Relaxed crystal structures

Co7Pt6 (R-3m), relaxed in r2SCAN:
{"group": "R-3m", "cell": {"a": 4.753, "c": 26.028}, "sites": [["Co", "3a", 0, 0, 0], ["Co", "18h", 0.1659, 0.8341, 0.7431], ["Pt", "6c", 0, 0, 0.1644], ["Pt", "6c", 0, 0, 0.347], ["Pt", "6c", 0, 0, 0.4512]]}

MnCoPt (P-3m1), relaxed in r2SCAN:
{"group": "P-3m1", "cell": {"a": 4.282, "c": 5.257}, "sites": [["Mn", "1a", 0, 0, 0], ["Mn", "1b", 0, 0, 0.5], ["Co", "2d", "1/3", "2/3", 0.2001], ["Pt", "2d", "1/3", "2/3", 0.7065]]}

MnCoPt (Cm), relaxed in r2SCAN:
{"group": "Cm", "cell": {"a": 8.617, "b": 4.681, "c": 5.398, "beta": 128.62}, "sites": [["Mn", "2a", 0, 0, 0], ["Mn", "2a", 0.2105, 0, 0.7128], ["Co", "4b", 0.347, 0.2475, 0.4495], ["Pt", "2a", 0.5472, 0, 0.3126], ["Pt", "2a", 0.6574, 0, 0.916]]}

WCo (P4/mmm), relaxed in r2SCAN:
{"group": "P4/mmm", "cell": {"a": 2.697, "c": 3.644}, "sites": [["W", "1a", 0, 0, 0], ["Co", "1d", 0.5, 0.5, 0.5]]}

NbCo2Pt (I4/mmm), relaxed in r2SCAN:
{"group": "I4/mmm", "cell": {"a": 4.355, "c": 5.844}, "sites": [["Nb", "2a", 0, 0, 0], ["Co", "4d", 0, 0.5, 0.25], ["Pt", "2b", 0, 0, 0.5]]}

CoPtIn (Cmcm), relaxed in r2SCAN:
{"group": "Cmcm", "cell": {"a": 4.248, "b": 9.43, "c": 4.997}, "sites": [["Co", "4a", 0, 0, 0], ["Pt", "4c", 0, 0.4157, 0.25], ["In", "4c", 0, 0.7179, 0.25]]}

TiCo2Pt (Fm-3m), relaxed in r2SCAN:
{"group": "Fm-3m", "cell": {"a": 5.993}, "sites": [["Ti", "4a", 0, 0, 0], ["Co", "8c", 0.25, 0.25, 0.25], ["Pt", "4b", 0.5, 0.5, 0.5]]}

TiCo2Pt (P4/mmm), relaxed in r2SCAN:
{"group": "P4/mmm", "cell": {"a": 3.692, "c": 3.787}, "sites": [["Ti", "1a", 0, 0, 0], ["Co", "2e", 0, 0.5, 0.5], ["Pt", "1c", 0.5, 0.5, 0]]}
